Relaxed surfaces of SiC (P63mc)

Miller indices refer to the conventional cell with roughly a = 3.1 Å, c = 10.1 Å. A slab's termination, or an adsorbate's site, needn't be the most stable one. Unless it was free, the lattice is the bulk crystal's, which may come from another functional.

A (11-20) slab (24 C and 24 Si atoms), relaxed in r2SCAN:
48
Lattice="5.3306 0 0 0 10.0762 0 0 0 21.4141" pbc="T T F"
C 2.673 1.848 6.831
C 2.658 6.886 6.831
C 4.41 4.341 6.934
C 0.921 9.379 6.934
Si 2.493 0.109 7.066
Si 4.251 2.608 7.116
Si 2.838 5.147 7.066
Si 1.08 7.646 7.116
Si 1.781 2.508 8.322
Si 3.55 7.546 8.322
C 0.02 1.862 8.392
C 1.767 4.392 8.368
Si 0.011 5.021 8.366
C 5.311 6.9 8.392
C 3.563 9.43 8.368
Si 5.32 10.059 8.366
Si 2.653 0 9.941
C 2.662 1.889 9.921
C 4.456 4.412 9.949
Si 2.678 5.038 9.941
C 2.669 6.927 9.921
C 0.874 9.45 9.949
Si 4.444 2.517 9.959
Si 0.886 7.555 9.959
Si 5.318 0 11.473
C 5.327 1.889 11.493
Si 1.779 2.517 11.455
C 1.791 4.412 11.466
Si 0.013 5.038 11.473
C 0.003 6.927 11.493
Si 3.552 7.555 11.455
C 3.54 9.45 11.466
C 2.685 1.862 13.022
C 4.433 4.392 13.046
Si 2.676 5.021 13.048
C 2.646 6.9 13.022
C 0.898 9.43 13.046
Si 2.654 10.059 13.048
Si 4.446 2.508 13.092
Si 0.884 7.546 13.092
Si 5.158 0.109 14.349
Si 1.585 2.608 14.298
Si 0.172 5.147 14.349
Si 3.745 7.646 14.298
C 1.744 4.341 14.481
C 3.586 9.379 14.481
C 0.007 1.848 14.583
C 5.323 6.886 14.583

A (11-20) slab with H added as an adsorbate (48 C, 1 H and 48 Si atoms, net moment 1 μB), relaxed in r2SCAN with the first 48 atoms held:
97
Lattice="-10.6613 0 0 -5.3306 -10.0762 0 0 0 21.4141" pbc="T T F"
C -13.319 -8.228 5.581
C -7.989 -8.228 5.581
C -8.003 -3.19 5.581
C -2.673 -3.19 5.581
C -11.582 -5.735 5.684
C -6.251 -5.735 5.684
C -9.74 -0.697 5.684
C -4.41 -0.697 5.684
Si -13.499 -9.967 5.816
Si -8.168 -9.967 5.816
Si -13.154 -4.929 5.816
Si -7.824 -4.929 5.816
Si -11.741 -7.468 5.866
Si -6.411 -7.468 5.866
Si -9.581 -2.43 5.866
Si -4.251 -2.43 5.866
C -10.642 -8.215 7.142
C -5.311 -8.215 7.142
Si -14.211 -7.569 7.072
Si -8.88 -7.569 7.072
C -8.894 -5.685 7.118
C -3.563 -5.685 7.118
Si -10.65 -5.056 7.116
Si -5.32 -5.056 7.116
C -10.681 -3.176 7.142
C -5.35 -3.176 7.142
Si -7.111 -2.53 7.072
Si -1.781 -2.53 7.072
C -7.098 -0.647 7.118
C -1.767 -0.647 7.118
Si -5.342 -0.018 7.116
Si -0.011 -0.018 7.116
C -13.33 -8.187 8.671
C -7.999 -8.187 8.671
Si -11.548 -7.56 8.709
Si -6.217 -7.56 8.709
C -11.536 -5.665 8.699
C -6.205 -5.665 8.699
Si -13.314 -5.039 8.691
Si -7.983 -5.039 8.691
C -7.993 -3.149 8.671
C -2.662 -3.149 8.671
Si -9.775 -2.521 8.709
Si -4.444 -2.521 8.709
C -9.787 -0.627 8.699
C -4.456 -0.627 8.699
Si -8.009 0 8.691
Si -2.678 0 8.691
C -10.653 -8.198 10.235
C -5.334 -8.189 10.241
Si -14.216 -7.561 10.203
Si -8.879 -7.558 10.199
C -8.872 -5.665 10.219
C -3.54 -5.666 10.215
Si -10.647 -5.034 10.22
Si -5.319 -5.034 10.223
C -10.662 -3.148 10.243
C -5.328 -3.147 10.243
Si -7.111 -2.518 10.208
Si -1.783 -2.52 10.205
C -7.12 -0.626 10.214
C -1.79 -0.625 10.215
Si -0.01 -0.004 10.225
Si -5.335 -0.021 10.251
C -13.308 -8.219 11.773
C -7.971 -8.218 11.76
Si -11.561 -7.575 11.78
Si -6.208 -7.568 11.835
C -11.561 -5.693 11.798
C -6.228 -5.686 11.795
Si -13.32 -5.053 11.798
Si -7.979 -5.045 11.794
C -8.021 -3.176 11.767
C -2.689 -3.176 11.771
Si -9.776 -2.526 11.839
Si -4.453 -2.518 11.848
C -9.755 -0.644 11.792
C -4.447 -0.63 11.803
Si -7.984 -0.032 11.813
Si -2.689 -0.029 11.799
Si -14.413 -7.468 13.043
Si -1.591 -2.428 13.046
Si -5.498 -9.97 13.091
Si -9.012 -7.449 13.051
Si -10.493 -4.915 13.088
Si -5.16 -4.922 13.099
Si -6.949 -2.427 13.077
C -10.585 -8.306 13.2
C -8.921 -5.723 13.234
C -3.587 -5.736 13.229
C -7.078 -0.698 13.237
C -1.739 -0.696 13.224
C -5.328 -8.228 13.328
C -10.673 -3.186 13.329
C -5.357 -3.192 13.322
Si -5.378 -0.074 13.403
H -4.648 -0.482 14.621

A (11-20) slab with H added as an adsorbate (48 C, 1 H and 48 Si atoms), relaxed in r2SCAN with the first 48 atoms held:
97
Lattice="-10.6613 0 0 -5.3306 -10.0762 0 0 0 21.4141" pbc="T T F"
C -13.319 -8.228 5.581
C -7.989 -8.228 5.581
C -8.003 -3.19 5.581
C -2.673 -3.19 5.581
C -11.582 -5.735 5.684
C -6.251 -5.735 5.684
C -9.74 -0.697 5.684
C -4.41 -0.697 5.684
Si -13.499 -9.967 5.816
Si -8.168 -9.967 5.816
Si -13.154 -4.929 5.816
Si -7.824 -4.929 5.816
Si -11.741 -7.468 5.866
Si -6.411 -7.468 5.866
Si -9.581 -2.43 5.866
Si -4.251 -2.43 5.866
C -10.642 -8.215 7.142
C -5.311 -8.215 7.142
Si -14.211 -7.569 7.072
Si -8.88 -7.569 7.072
C -8.894 -5.685 7.118
C -3.563 -5.685 7.118
Si -10.65 -5.056 7.116
Si -5.32 -5.056 7.116
C -10.681 -3.176 7.142
C -5.35 -3.176 7.142
Si -7.111 -2.53 7.072
Si -1.781 -2.53 7.072
C -7.098 -0.647 7.118
C -1.767 -0.647 7.118
Si -5.342 -0.018 7.116
Si -0.011 -0.018 7.116
C -13.33 -8.187 8.671
C -7.999 -8.187 8.671
Si -11.548 -7.56 8.709
Si -6.217 -7.56 8.709
C -11.536 -5.665 8.699
C -6.205 -5.665 8.699
Si -13.314 -5.039 8.691
Si -7.983 -5.039 8.691
C -7.993 -3.149 8.671
C -2.662 -3.149 8.671
Si -9.775 -2.521 8.709
Si -4.444 -2.521 8.709
C -9.787 -0.627 8.699
C -4.456 -0.627 8.699
Si -8.009 0 8.691
Si -2.678 0 8.691
C -10.667 -8.188 10.248
C -5.321 -8.2 10.249
Si -14.203 -7.555 10.199
Si -8.886 -7.558 10.202
C -8.87 -5.665 10.221
C -3.541 -5.665 10.223
Si -10.651 -5.038 10.222
Si -5.316 -5.033 10.219
C -10.66 -3.15 10.245
C -5.329 -3.149 10.248
Si -7.112 -2.523 10.203
Si -1.783 -2.524 10.204
C -7.121 -0.627 10.218
C -1.793 -0.628 10.226
Si -5.342 -0.001 10.222
Si -0.016 -0.013 10.214
C -13.315 -8.216 11.763
C -7.972 -8.212 11.784
Si -11.541 -7.568 11.838
Si -6.224 -7.564 11.767
C -11.562 -5.682 11.801
C -6.23 -5.691 11.805
Si -7.993 -5.052 11.802
Si -13.318 -5.048 11.798
C -8.017 -3.172 11.774
C -2.69 -3.171 11.773
Si -9.784 -2.54 11.835
Si -4.454 -2.527 11.841
C -9.76 -0.643 11.78
C -4.433 -0.641 11.8
Si -7.997 -0.022 11.796
Si -2.675 -0.019 11.805
Si -5.496 -10.066 13.105
Si -10.844 -9.963 13.096
Si -14.315 -7.456 13.088
Si -9.086 -7.462 13.056
Si -10.486 -4.921 13.1
Si -5.155 -4.902 13.089
Si -6.93 -2.424 13.061
Si -1.607 -2.444 13.07
C -8.914 -5.729 13.243
C -3.591 -5.723 13.243
C -7.088 -0.686 13.243
C -10.661 -8.224 13.334
C -10.676 -3.18 13.336
C -5.347 -3.173 13.338
C -1.767 -0.698 13.266
C -5.285 -8.264 13.352
H -5.833 -7.887 14.22

A (11-20) slab with H added as an adsorbate (48 C, 1 H and 48 Si atoms, net moment 1 μB), relaxed in r2SCAN with the first 48 atoms held:
97
Lattice="-10.6613 0 0 -5.3306 -10.0762 0 0 0 21.4141" pbc="T T F"
C -13.319 -8.228 5.581
C -7.989 -8.228 5.581
C -8.003 -3.19 5.581
C -2.673 -3.19 5.581
C -11.582 -5.735 5.684
C -6.251 -5.735 5.684
C -9.74 -0.697 5.684
C -4.41 -0.697 5.684
Si -13.499 -9.967 5.816
Si -8.168 -9.967 5.816
Si -13.154 -4.929 5.816
Si -7.824 -4.929 5.816
Si -11.741 -7.468 5.866
Si -6.411 -7.468 5.866
Si -9.581 -2.43 5.866
Si -4.251 -2.43 5.866
C -10.642 -8.215 7.142
C -5.311 -8.215 7.142
Si -14.211 -7.569 7.072
Si -8.88 -7.569 7.072
C -8.894 -5.685 7.118
C -3.563 -5.685 7.118
Si -10.65 -5.056 7.116
Si -5.32 -5.056 7.116
C -10.681 -3.176 7.142
C -5.35 -3.176 7.142
Si -7.111 -2.53 7.072
Si -1.781 -2.53 7.072
C -7.098 -0.647 7.118
C -1.767 -0.647 7.118
Si -5.342 -0.018 7.116
Si -0.011 -0.018 7.116
C -13.33 -8.187 8.671
C -7.999 -8.187 8.671
Si -11.548 -7.56 8.709
Si -6.217 -7.56 8.709
C -11.536 -5.665 8.699
C -6.205 -5.665 8.699
Si -13.314 -5.039 8.691
Si -7.983 -5.039 8.691
C -7.993 -3.149 8.671
C -2.662 -3.149 8.671
Si -9.775 -2.521 8.709
Si -4.444 -2.521 8.709
C -9.787 -0.627 8.699
C -4.456 -0.627 8.699
Si -8.009 0 8.691
Si -2.678 0 8.691
C -10.667 -8.188 10.244
C -5.323 -8.198 10.245
Si -14.21 -7.556 10.199
Si -8.885 -7.559 10.205
C -8.871 -5.665 10.215
C -3.541 -5.664 10.218
Si -10.65 -5.034 10.222
Si -5.317 -5.033 10.22
C -10.659 -3.149 10.242
C -5.33 -3.147 10.243
Si -7.112 -2.519 10.204
Si -1.78 -2.518 10.208
C -7.12 -0.625 10.214
C -1.789 -0.625 10.215
Si -10.666 -0.02 10.247
Si -5.341 -0.002 10.224
C -13.318 -8.217 11.765
C -7.972 -8.216 11.779
Si -11.549 -7.567 11.837
Si -6.218 -7.578 11.785
C -11.561 -5.684 11.797
C -6.23 -5.692 11.796
Si -7.988 -5.052 11.795
Si -13.312 -5.044 11.794
C -8.018 -3.176 11.769
C -2.689 -3.174 11.768
Si -9.78 -2.516 11.839
Si -4.444 -2.521 11.837
C -9.774 -0.634 11.788
C -4.426 -0.64 11.791
Si -8.021 -0.031 11.795
Si -2.655 -0.028 11.812
Si -9.09 -7.465 13.039
Si -6.924 -2.426 13.045
Si -10.832 -9.969 13.09
Si -14.355 -7.45 13.054
Si -10.49 -4.918 13.098
Si -5.157 -4.907 13.081
Si -1.616 -2.428 13.082
C -8.917 -5.734 13.229
C -3.59 -5.723 13.236
C -7.074 -0.694 13.225
C -1.745 -0.696 13.23
C -5.304 -8.252 13.339
C -10.664 -8.227 13.327
C -10.68 -3.185 13.32
C -5.342 -3.18 13.327
Si -0.042 -0.069 13.356
H -5.806 -7.832 14.217

A (11-20) slab with H added as an adsorbate (48 C, 1 H and 48 Si atoms, net moment 1 μB), relaxed in r2SCAN with the first 48 atoms held:
97
Lattice="-10.6613 0 0 -5.3306 -10.0762 0 0 0 21.4141" pbc="T T F"
C -13.319 -8.228 5.581
C -7.989 -8.228 5.581
C -8.003 -3.19 5.581
C -2.673 -3.19 5.581
C -11.582 -5.735 5.684
C -6.251 -5.735 5.684
C -9.74 -0.697 5.684
C -4.41 -0.697 5.684
Si -13.499 -9.967 5.816
Si -8.168 -9.967 5.816
Si -13.154 -4.929 5.816
Si -7.824 -4.929 5.816
Si -11.741 -7.468 5.866
Si -6.411 -7.468 5.866
Si -9.581 -2.43 5.866
Si -4.251 -2.43 5.866
C -10.642 -8.215 7.142
C -5.311 -8.215 7.142
Si -14.211 -7.569 7.072
Si -8.88 -7.569 7.072
C -8.894 -5.685 7.118
C -3.563 -5.685 7.118
Si -10.65 -5.056 7.116
Si -5.32 -5.056 7.116
C -10.681 -3.176 7.142
C -5.35 -3.176 7.142
Si -7.111 -2.53 7.072
Si -1.781 -2.53 7.072
C -7.098 -0.647 7.118
C -1.767 -0.647 7.118
Si -5.342 -0.018 7.116
Si -0.011 -0.018 7.116
C -13.33 -8.187 8.671
C -7.999 -8.187 8.671
Si -11.548 -7.56 8.709
Si -6.217 -7.56 8.709
C -11.536 -5.665 8.699
C -6.205 -5.665 8.699
Si -13.314 -5.039 8.691
Si -7.983 -5.039 8.691
C -7.993 -3.149 8.671
C -2.662 -3.149 8.671
Si -9.775 -2.521 8.709
Si -4.444 -2.521 8.709
C -9.787 -0.627 8.699
C -4.456 -0.627 8.699
Si -8.009 0 8.691
Si -2.678 0 8.691
Si -10.676 -10.075 10.224
Si -5.342 -10.075 10.215
C -10.666 -8.187 10.245
C -5.333 -8.187 10.245
Si -14.212 -7.555 10.205
Si -8.885 -7.555 10.203
C -8.871 -5.664 10.214
C -3.54 -5.662 10.215
Si -10.652 -5.038 10.225
Si -5.317 -5.036 10.222
C -10.661 -3.152 10.238
C -5.331 -3.147 10.241
Si -7.112 -2.523 10.205
Si -1.783 -2.537 10.224
C -7.125 -0.626 10.217
C -1.782 -0.634 10.223
C -13.312 -8.215 11.772
C -7.976 -8.213 11.774
Si -11.551 -7.562 11.842
Si -6.214 -7.565 11.843
C -11.56 -5.681 11.796
C -6.228 -5.682 11.796
Si -7.986 -5.05 11.794
Si -13.313 -5.037 11.795
C -8.021 -3.171 11.765
C -2.677 -3.16 11.77
Si -9.798 -2.547 11.843
Si -4.44 -2.538 11.837
C -9.781 -0.659 11.781
C -4.427 -0.647 11.803
Si -8.016 -0.019 11.794
Si -2.675 -0.011 11.756
Si -9.083 -7.456 13.044
Si -6.923 -2.43 13.04
Si -10.849 -9.962 13.089
Si -5.463 -9.952 13.075
Si -14.396 -7.46 13.057
Si -10.485 -4.907 13.098
Si -5.158 -4.92 13.098
C -8.914 -5.728 13.224
C -3.587 -5.729 13.225
C -7.087 -0.695 13.225
C -10.656 -8.227 13.331
C -5.317 -8.224 13.347
C -10.683 -3.175 13.318
C -5.345 -3.183 13.329
Si -1.72 -2.548 13.289
C -1.759 -0.656 13.292
H -2.263 -0.234 14.166

A (11-20) slab (48 C and 48 Si atoms), relaxed in HSE06+D4 with the first 48 atoms held:
96
Lattice="-10.6613 0 0 -5.3306 -10.0762 0 0 0 21.4141" pbc="T T F"
C -13.319 -8.228 5.581
C -7.989 -8.228 5.581
C -8.003 -3.19 5.581
C -2.673 -3.19 5.581
C -11.582 -5.735 5.684
C -6.251 -5.735 5.684
C -9.74 -0.697 5.684
C -4.41 -0.697 5.684
Si -13.499 -9.967 5.816
Si -8.168 -9.967 5.816
Si -13.154 -4.929 5.816
Si -7.824 -4.929 5.816
Si -11.741 -7.468 5.866
Si -6.411 -7.468 5.866
Si -9.581 -2.43 5.866
Si -4.251 -2.43 5.866
C -10.642 -8.215 7.142
C -5.311 -8.215 7.142
Si -14.211 -7.569 7.072
Si -8.88 -7.569 7.072
C -8.894 -5.685 7.118
C -3.563 -5.685 7.118
Si -10.65 -5.056 7.116
Si -5.32 -5.056 7.116
C -10.681 -3.176 7.142
C -5.35 -3.176 7.142
Si -7.111 -2.53 7.072
Si -1.781 -2.53 7.072
C -7.098 -0.647 7.118
C -1.767 -0.647 7.118
Si -5.342 -0.018 7.116
Si -0.011 -0.018 7.116
C -13.33 -8.187 8.671
C -7.999 -8.187 8.671
Si -11.548 -7.56 8.709
Si -6.217 -7.56 8.709
C -11.536 -5.665 8.699
C -6.205 -5.665 8.699
Si -13.314 -5.039 8.691
Si -7.983 -5.039 8.691
C -7.993 -3.149 8.671
C -2.662 -3.149 8.671
Si -9.775 -2.521 8.709
Si -4.444 -2.521 8.709
C -9.787 -0.627 8.699
C -4.456 -0.627 8.699
Si -8.009 0 8.691
Si -2.678 0 8.691
C -10.664 -8.188 10.228
C -5.334 -8.188 10.228
Si -14.217 -7.559 10.188
Si -8.887 -7.559 10.188
C -8.876 -5.666 10.198
C -3.545 -5.666 10.198
Si -10.649 -5.038 10.208
Si -5.319 -5.038 10.208
C -10.658 -3.15 10.228
C -5.328 -3.15 10.228
Si -7.105 -2.521 10.188
Si -1.775 -2.521 10.188
C -7.116 -0.628 10.198
C -1.785 -0.628 10.198
Si -5.343 0 10.208
Si -0.012 0 10.208
C -13.308 -8.217 11.744
C -7.977 -8.217 11.744
C -8.015 -3.179 11.744
C -2.684 -3.179 11.744
Si -11.551 -7.568 11.811
Si -6.221 -7.568 11.811
C -11.566 -5.687 11.768
C -6.236 -5.687 11.768
Si -13.318 -5.057 11.768
Si -7.987 -5.057 11.768
Si -9.771 -2.53 11.811
Si -4.44 -2.53 11.811
C -9.756 -0.649 11.768
C -4.426 -0.649 11.768
Si -8.005 -0.019 11.768
Si -2.674 -0.019 11.768
Si -10.836 -9.965 13.049
Si -5.505 -9.965 13.049
Si -14.417 -7.466 12.997
Si -9.087 -7.466 12.997
Si -10.487 -4.927 13.049
Si -5.156 -4.927 13.049
Si -6.905 -2.428 12.997
Si -1.575 -2.428 12.997
C -8.923 -5.738 13.192
C -3.592 -5.738 13.192
C -7.069 -0.7 13.192
C -1.739 -0.7 13.192
C -10.655 -8.232 13.289
C -5.324 -8.232 13.289
C -10.668 -3.193 13.289
C -5.337 -3.193 13.289

A (11-20) slab with H added as an adsorbate (48 C, 1 H and 48 Si atoms, net moment 1 μB), relaxed in HSE06+D4 with the first 48 atoms held:
97
Lattice="-10.6613 0 0 -5.3306 -10.0762 0 0 0 21.4141" pbc="T T F"
C -13.319 -8.228 5.581
C -7.989 -8.228 5.581
C -8.003 -3.19 5.581
C -2.673 -3.19 5.581
C -11.582 -5.735 5.684
C -6.251 -5.735 5.684
C -9.74 -0.697 5.684
C -4.41 -0.697 5.684
Si -13.499 -9.967 5.816
Si -8.168 -9.967 5.816
Si -13.154 -4.929 5.816
Si -7.824 -4.929 5.816
Si -11.741 -7.468 5.866
Si -6.411 -7.468 5.866
Si -9.581 -2.43 5.866
Si -4.251 -2.43 5.866
C -10.642 -8.215 7.142
C -5.311 -8.215 7.142
Si -14.211 -7.569 7.072
Si -8.88 -7.569 7.072
C -8.894 -5.685 7.118
C -3.563 -5.685 7.118
Si -10.65 -5.056 7.116
Si -5.32 -5.056 7.116
C -10.681 -3.176 7.142
C -5.35 -3.176 7.142
Si -7.111 -2.53 7.072
Si -1.781 -2.53 7.072
C -7.098 -0.647 7.118
C -1.767 -0.647 7.118
Si -5.342 -0.018 7.116
Si -0.011 -0.018 7.116
C -13.33 -8.187 8.671
C -7.999 -8.187 8.671
Si -11.548 -7.56 8.709
Si -6.217 -7.56 8.709
C -11.536 -5.665 8.699
C -6.205 -5.665 8.699
Si -13.314 -5.039 8.691
Si -7.983 -5.039 8.691
C -7.993 -3.149 8.671
C -2.662 -3.149 8.671
Si -9.775 -2.521 8.709
Si -4.444 -2.521 8.709
C -9.787 -0.627 8.699
C -4.456 -0.627 8.699
Si -8.009 0 8.691
Si -2.678 0 8.691
C -10.667 -8.189 10.228
C -5.322 -8.199 10.23
Si -14.215 -7.556 10.181
Si -8.888 -7.559 10.188
C -8.877 -5.667 10.198
C -3.547 -5.666 10.201
Si -10.65 -5.033 10.207
Si -5.318 -5.032 10.204
C -10.66 -3.15 10.226
C -5.33 -3.148 10.227
Si -7.108 -2.519 10.187
Si -1.776 -2.517 10.191
C -7.113 -0.626 10.196
C -1.784 -0.627 10.197
Si -10.666 -0.019 10.231
Si -5.341 -0.002 10.209
C -13.317 -8.22 11.736
C -8.018 -3.179 11.741
C -2.689 -3.177 11.738
C -7.973 -8.219 11.75
Si -11.554 -7.566 11.805
Si -6.224 -7.579 11.757
C -11.567 -5.686 11.768
C -6.237 -5.695 11.768
Si -7.99 -5.054 11.765
Si -13.314 -5.045 11.763
Si -9.775 -2.515 11.807
Si -4.439 -2.521 11.805
C -9.767 -0.635 11.757
C -4.419 -0.642 11.763
Si -8.019 -0.033 11.763
Si -2.651 -0.029 11.78
Si -10.834 -9.968 13.04
Si -9.1 -7.462 12.987
Si -14.366 -7.444 13
Si -10.488 -4.915 13.049
Si -5.157 -4.906 13.031
Si -6.913 -2.423 12.993
Si -1.605 -2.425 13.029
C -8.924 -5.738 13.191
C -3.595 -5.724 13.197
C -7.068 -0.697 13.185
C -1.74 -0.701 13.191
C -5.305 -8.253 13.298
C -10.664 -8.231 13.284
C -10.679 -3.188 13.279
C -5.341 -3.183 13.284
Si -0.04 -0.069 13.313
H -5.798 -7.838 14.183
